Relaxed structures from a DFT study of Pt on Zr's site at the coherent twin boundary through the cations on (111) in ZrN (Fm-3m)

They can include metastable forms and reference structures, such as a clean host or a free molecule. Learned potentials proposed many of the starting structures, and made any amorphous part.

A guest at one site (N126PtZr125), relaxed in r2SCAN:
252
Lattice="9.7285 0 0 -4.8643 8.4252 0 0 0 37.2119" pbc="T T T"
Zr 0.002 3.8 1.226
Zr -1.58 6.529 1.209
Zr 1.576 6.527 1.214
Zr 1.599 0.933 1.304
Zr 4.865 0.927 1.267
Zr 8.141 0.976 1.292
Zr 3.24 3.738 1.26
Zr 6.478 3.738 1.275
Zr 4.882 6.565 1.303
N 3.108 7.499 2.404
N 0.006 1.957 2.529
N -3.112 7.476 2.49
N 3.241 1.866 2.589
N 6.488 1.861 2.592
N -1.653 4.676 2.599
N 1.624 4.66 2.588
N 4.854 4.67 2.592
N 0.001 7.505 2.599
Zr 6.514 0.006 3.909
Zr 1.564 2.729 3.893
Zr -1.589 2.763 3.895
Zr 4.871 2.8 3.918
Zr 3.176 5.5 3.904
Zr -0.011 5.618 3.887
Zr -3.251 5.653 3.883
Zr -1.682 8.422 3.895
Pt 4.464 7.75 3.974
N -1.636 6.551 5.247
N 4.872 0.923 5.252
N 1.722 1.007 5.307
N 8.006 1.066 5.332
N -0.007 3.741 5.251
N 3.237 3.73 5.263
N 6.483 3.744 5.256
N 1.609 6.534 5.254
N 4.943 6.395 5.427
Zr 0.002 1.853 6.528
Zr -3.239 7.524 6.543
Zr 3.235 7.5 6.546
Zr 3.263 1.887 6.624
Zr 6.47 1.877 6.642
Zr -1.627 4.677 6.566
Zr 1.615 4.671 6.574
Zr -0.006 7.484 6.558
Zr 4.868 4.662 6.651
N -1.611 2.806 7.846
N 1.609 2.8 7.847
N -0.004 5.613 7.842
N 3.238 5.633 7.845
N -1.629 8.42 7.848
N 1.638 8.408 7.839
N 4.858 8.42 7.833
N 4.869 2.817 7.881
N -3.236 5.628 7.854
Zr 1.617 0.933 9.247
Zr 8.114 0.934 9.246
Zr 0 3.741 9.246
Zr 1.619 6.548 9.25
Zr 4.864 0.925 9.255
Zr 3.233 3.746 9.263
Zr 6.496 3.746 9.269
Zr -1.62 6.548 9.252
Zr 4.867 6.554 9.251
N 6.488 0 10.65
N 3.242 0.002 10.653
N 1.623 2.803 10.653
N 4.864 2.804 10.661
N 8.107 2.802 10.654
N 0.001 5.615 10.651
N 3.245 5.615 10.655
N 6.484 5.615 10.658
N -4.864 8.424 10.652
Zr 0 1.872 11.935
Zr 3.243 1.868 11.944
Zr 6.486 1.868 11.943
Zr -1.617 4.68 11.94
Zr 1.618 4.68 11.94
Zr 4.864 4.68 11.942
Zr -3.241 7.485 11.932
Zr 0.001 7.484 11.942
Zr 3.243 7.486 11.931
N 1.62 0.932 13.241
N 4.865 0.933 13.241
N 8.109 0.932 13.242
N 0.001 3.74 13.242
N 3.243 3.743 13.239
N 6.486 3.743 13.24
N -1.624 6.552 13.241
N 1.625 6.552 13.241
N 4.864 6.553 13.243
Zr -1.621 2.809 14.591
Zr 1.622 2.809 14.592
Zr 4.864 2.806 14.593
Zr -3.241 5.615 14.592
Zr 0 5.614 14.59
Zr 3.242 5.614 14.593
Zr -4.863 8.424 14.592
Zr -1.619 8.424 14.592
Zr 1.62 8.424 14.592
N 0 1.872 15.913
N 3.242 1.871 15.914
N 6.487 1.87 15.914
N -1.621 4.68 15.915
N 1.621 4.68 15.915
N 4.865 4.681 15.913
N -3.242 7.488 15.912
N 0.001 7.487 15.914
N 3.243 7.488 15.912
Zr 1.622 0.934 17.224
Zr 4.864 0.936 17.224
Zr 8.107 0.934 17.224
Zr 0.001 3.743 17.225
Zr 3.244 3.743 17.223
Zr 6.485 3.743 17.223
Zr -1.622 6.553 17.224
Zr 1.622 6.553 17.224
Zr 4.864 6.552 17.224
N 0 5.616 18.549
N 3.244 0 18.552
N 6.485 0 18.552
N -1.621 2.808 18.551
N 1.622 2.808 18.551
N 4.864 2.807 18.553
N -3.243 5.615 18.552
N 3.243 5.615 18.552
N -4.864 8.424 18.552
Zr 0.001 1.872 19.879
Zr 3.242 1.872 19.879
Zr 6.487 1.872 19.879
Zr -1.62 4.681 19.879
Zr 1.62 4.681 19.879
Zr 4.865 4.681 19.879
Zr -3.242 7.489 19.879
Zr 0 7.487 19.879
Zr 3.243 7.489 19.879
N 1.621 0.936 21.19
N 4.865 0.936 21.188
N 8.108 0.935 21.19
N 0 3.744 21.192
N 3.243 3.744 21.189
N 6.486 3.745 21.189
N -1.622 6.553 21.191
N 1.623 6.553 21.191
N 4.864 6.553 21.19
Zr 0.001 0 22.511
Zr 3.244 0.001 22.511
Zr 6.485 0.001 22.511
Zr 1.623 2.808 22.511
Zr 4.864 2.808 22.512
Zr 8.106 2.807 22.51
Zr -3.243 5.616 22.51
Zr 0.001 5.618 22.51
Zr 3.243 5.615 22.511
N 0 1.873 23.861
N 3.242 1.872 23.862
N 6.487 1.873 23.861
N -1.62 4.681 23.86
N 1.621 4.681 23.86
N 4.865 4.682 23.861
N -3.243 7.489 23.861
N 0 7.489 23.861
N 3.243 7.489 23.86
Zr 1.622 0.937 25.167
Zr 4.865 0.937 25.165
Zr 8.107 0.937 25.167
Zr 0.001 3.746 25.166
Zr 3.244 3.745 25.166
Zr 6.485 3.745 25.166
Zr -1.62 6.554 25.166
Zr 1.622 6.554 25.167
Zr 4.864 6.553 25.168
N 0.001 0.001 26.445
N 3.243 0 26.448
N 6.486 0 26.447
N -1.621 2.809 26.447
N 1.621 2.809 26.448
N 4.865 2.809 26.449
N -3.242 5.618 26.447
N 0 5.618 26.449
N 3.243 5.618 26.447
Zr 0 1.874 27.849
Zr 3.244 1.874 27.848
Zr 6.485 1.874 27.848
Zr -1.621 4.681 27.848
Zr 1.622 4.682 27.848
Zr 4.864 4.681 27.848
Zr -3.242 7.49 27.848
Zr 0 7.491 27.848
Zr 3.243 7.491 27.848
N -0.001 0.001 29.247
N 6.486 0.003 29.249
N 1.622 2.808 29.25
N 8.106 2.807 29.25
N 3.244 5.619 29.249
N 6.483 5.619 29.25
N 3.242 0.004 29.251
N 4.864 2.81 29.252
N 0.001 5.619 29.252
Zr 1.619 0.938 30.524
Zr 4.865 0.937 30.526
Zr 8.108 0.936 30.527
Zr -0.001 3.747 30.523
Zr 3.241 3.748 30.528
Zr 6.487 3.747 30.525
Zr -1.622 6.553 30.52
Zr 1.622 6.554 30.523
Zr 4.862 6.557 30.527
N 0.002 1.878 31.836
N 3.243 1.873 31.829
N 6.483 1.876 31.831
N -1.624 4.683 31.835
N 1.623 4.68 31.835
N 4.865 4.68 31.832
N -3.239 7.489 31.835
N -0.002 7.494 31.834
N 3.24 7.489 31.832
Zr 3.24 0.009 33.19
Zr 6.491 0.006 33.188
Zr 9.724 0 33.191
Zr 1.626 2.808 33.189
Zr 4.862 2.81 33.187
Zr 8.104 2.807 33.189
Zr 0.002 5.619 33.173
Zr 3.247 5.621 33.187
Zr 6.48 5.616 33.19
N 1.621 0.941 34.508
N 4.863 0.938 34.5
N 8.107 0.94 34.513
N -0.004 3.744 34.496
N 3.241 3.747 34.501
N 6.49 3.749 34.501
N -1.628 6.553 34.493
N 1.625 6.556 34.499
N 4.865 6.556 34.512
Zr 0.003 1.873 35.812
Zr 3.248 1.876 35.824
Zr 6.475 1.879 35.811
Zr -1.618 4.686 35.824
Zr 1.616 4.681 35.807
Zr 4.863 4.678 35.813
Zr -3.243 7.496 35.818
Zr -0.007 7.488 35.795
Zr 3.243 7.493 35.822
N 3.234 0.006 37.15
N 6.492 0.009 37.146
N 1.616 2.796 37.146
N 8.106 2.801 37.141
N 0.012 5.633 37.085
N 4.865 2.808 37.154
N 3.256 5.625 37.157
N 6.462 5.628 37.16
N 4.862 8.423 37.161

A guest at one site (N126PtZr125), relaxed in r2SCAN:
252
Lattice="9.7285 0 0 -4.8643 8.4252 0 0 0 37.2119" pbc="T T T"
Pt 1.621 0.488 0.618
Zr 4.821 0.966 1.323
Zr 8.15 0.966 1.323
Zr 0.028 3.703 1.294
Zr 3.215 3.703 1.294
Zr 6.486 3.75 1.286
Zr -1.651 6.581 1.297
Zr 1.621 6.562 1.252
Zr 4.894 6.581 1.297
N 6.486 1.864 2.583
N -1.606 4.706 2.567
N 1.621 4.694 2.596
N 4.849 4.706 2.567
N -0.006 7.494 2.586
N 3.249 7.494 2.586
N -0.063 1.936 2.684
N 3.306 1.936 2.684
N -3.243 7.405 2.747
Zr 0.024 0.036 3.873
Zr 3.218 0.036 3.873
Zr 6.486 0.002 3.916
Zr 1.621 2.784 3.868
Zr -0.004 5.629 3.915
Zr 3.247 5.629 3.915
Zr 4.92 2.856 3.958
Zr 8.051 2.856 3.958
Zr 6.486 5.553 3.959
N 1.621 0.947 5.265
N 4.844 0.936 5.265
N 8.127 0.936 5.265
N 0.015 3.744 5.267
N 3.228 3.744 5.267
N 6.486 3.759 5.345
N -1.622 6.578 5.266
N 1.621 6.562 5.264
N 4.864 6.578 5.266
Zr 0 1.883 6.586
Zr 3.243 1.883 6.586
Zr 6.486 1.893 6.577
Zr -1.632 4.681 6.587
Zr 1.621 4.701 6.578
Zr 4.874 4.681 6.587
Zr -3.243 7.498 6.58
Zr 0.01 7.492 6.584
Zr 3.233 7.492 6.584
N 0 0.008 7.849
N 3.243 0.008 7.849
N 1.621 2.815 7.849
N 6.486 0.008 7.857
N -1.618 2.813 7.864
N 4.861 2.813 7.864
N -3.243 5.629 7.863
N 0 5.625 7.856
N 3.243 5.625 7.856
Zr 1.621 0.941 9.256
Zr 4.864 0.941 9.255
Zr 8.107 0.941 9.255
Zr 0.002 3.751 9.255
Zr 3.24 3.751 9.255
Zr 6.486 3.75 9.267
Zr -1.621 6.561 9.256
Zr 1.621 6.558 9.261
Zr 4.864 6.561 9.256
N -0.001 0.004 10.656
N 3.244 0.004 10.656
N 6.486 0.006 10.658
N -1.62 2.812 10.66
N 1.621 2.814 10.657
N 4.862 2.812 10.66
N -3.243 5.623 10.659
N 0 5.621 10.658
N 3.242 5.621 10.658
Zr 0 1.876 11.936
Zr 3.243 1.876 11.936
Zr 6.486 1.876 11.94
Zr -1.621 4.685 11.939
Zr 1.621 4.685 11.944
Zr 4.864 4.685 11.939
Zr -3.243 7.493 11.939
Zr 0 7.493 11.942
Zr 3.242 7.493 11.942
N 1.621 0.94 13.242
N 4.864 0.941 13.244
N 8.107 0.941 13.244
N -0.002 3.747 13.244
N 3.244 3.747 13.244
N 6.486 3.748 13.244
N -1.622 6.555 13.244
N 1.621 6.556 13.243
N 4.865 6.555 13.244
Zr 0 0.003 14.592
Zr 3.243 0.003 14.592
Zr 6.486 0 14.593
Zr -1.621 2.811 14.593
Zr 1.621 2.811 14.592
Zr 4.864 2.811 14.593
Zr -3.243 5.619 14.593
Zr 0.001 5.621 14.593
Zr 3.242 5.621 14.593
N 0 1.874 15.914
N 3.242 1.874 15.914
N 6.486 1.874 15.912
N -1.621 4.682 15.913
N 1.621 4.682 15.914
N 4.864 4.682 15.913
N -3.243 7.491 15.913
N -0.001 7.491 15.915
N 3.243 7.491 15.915
Zr 1.621 0.937 17.224
Zr 4.865 0.937 17.225
Zr 8.106 0.937 17.225
Zr -0.001 3.746 17.225
Zr 3.243 3.746 17.225
Zr 6.486 3.746 17.224
Zr -1.621 6.553 17.225
Zr 1.621 6.554 17.224
Zr 4.864 6.553 17.225
N 0 0 18.55
N 3.243 0 18.55
N 6.486 -0.001 18.551
N -1.622 2.809 18.551
N 1.621 2.808 18.55
N 4.865 2.809 18.551
N -3.243 5.617 18.552
N 0.001 5.617 18.552
N 3.242 5.617 18.552
Zr 0 1.871 19.877
Zr 3.242 1.871 19.877
Zr 6.486 1.872 19.877
Zr -1.622 4.679 19.877
Zr 1.621 4.679 19.877
Zr 4.865 4.679 19.877
Zr -3.243 7.49 19.877
Zr -0.001 7.489 19.878
Zr 3.243 7.489 19.878
N 1.621 0.934 21.189
N 4.864 0.935 21.189
N 8.107 0.935 21.189
N 0 3.744 21.189
N 3.243 3.744 21.189
N 6.486 3.743 21.189
N -1.621 6.551 21.189
N 1.621 6.552 21.19
N 4.864 6.551 21.189
Zr 1.621 2.805 22.509
Zr 4.864 2.806 22.509
Zr 8.107 2.806 22.509
Zr 0 5.614 22.509
Zr 3.243 5.614 22.509
Zr 6.486 5.615 22.509
Zr -4.864 8.423 22.509
Zr -1.622 8.423 22.509
Zr 1.621 8.424 22.51
N -0.001 1.87 23.858
N 3.243 1.87 23.858
N 6.486 1.869 23.858
N -1.621 4.678 23.858
N 1.621 4.678 23.859
N 4.864 4.678 23.858
N -3.243 7.485 23.857
N 0 7.485 23.858
N 3.242 7.485 23.858
Zr 1.621 0.932 25.161
Zr 4.865 0.933 25.163
Zr 8.107 0.933 25.163
Zr -0.001 3.74 25.164
Zr 3.243 3.74 25.164
Zr 6.486 3.74 25.163
Zr -1.622 6.549 25.163
Zr 1.621 6.55 25.164
Zr 4.865 6.549 25.163
N 1.621 2.804 26.444
N 4.863 2.804 26.443
N 8.108 2.804 26.443
N 0.001 5.613 26.443
N 3.242 5.613 26.443
N 6.486 5.614 26.443
N -1.622 8.42 26.445
N 1.621 8.42 26.444
N 4.864 8.42 26.445
Zr 0 1.866 27.843
Zr 3.242 1.866 27.843
Zr 6.486 1.867 27.845
Zr -1.622 4.674 27.844
Zr 1.621 4.674 27.847
Zr 4.865 4.674 27.844
Zr -3.243 7.485 27.845
Zr 0 7.484 27.844
Zr 3.243 7.484 27.844
N 1.621 2.804 29.247
N 4.866 2.803 29.24
N 8.105 2.803 29.24
N 0.001 5.609 29.247
N 3.242 5.609 29.247
N 6.486 5.608 29.243
N -1.62 8.418 29.247
N 1.621 8.419 29.245
N 4.862 8.418 29.247
Zr 1.621 0.93 30.516
Zr 4.865 0.935 30.522
Zr 8.106 0.935 30.522
Zr -0.007 3.733 30.52
Zr 3.25 3.733 30.52
Zr 6.486 3.736 30.537
Zr -1.622 6.541 30.514
Zr 1.621 6.55 30.511
Zr 4.865 6.541 30.514
N 0.004 1.866 31.834
N 3.239 1.866 31.834
N 6.486 1.861 31.829
N -1.61 4.674 31.819
N 1.621 4.673 31.818
N 4.853 4.674 31.819
N -3.243 7.482 31.832
N -0.001 7.478 31.818
N 3.243 7.478 31.818
Zr 1.621 2.798 33.188
Zr 4.871 2.803 33.181
Zr 8.1 2.803 33.181
Zr -0.003 5.607 33.186
Zr 3.246 5.607 33.186
Zr 6.486 5.577 33.159
Zr -1.612 8.424 33.182
Zr 1.621 8.421 33.172
Zr 4.854 8.424 33.182
N 1.621 0.922 34.496
N 4.848 0.942 34.519
N 8.123 0.942 34.519
N 0.001 3.709 34.517
N 3.241 3.709 34.517
N 6.486 3.733 34.524
N -1.626 6.544 34.497
N 4.869 6.544 34.497
N 1.621 6.566 34.479
Zr -3.243 7.404 35.717
Zr 6.486 1.855 35.823
Zr -1.605 4.672 35.829
Zr 1.621 4.713 35.767
Zr 4.848 4.672 35.829
Zr 0.03 7.465 35.77
Zr 3.213 7.465 35.77
Zr 0.024 1.877 35.851
Zr 3.219 1.877 35.851
N 1.621 2.982 37.121
N 6.486 5.602 37.147
N -1.383 8.384 37.104
N 4.625 8.384 37.104
N 6.486 0.009 37.167
N -1.615 2.802 37.162
N 4.858 2.802 37.162
N -0.007 5.618 37.169
N 3.25 5.618 37.169
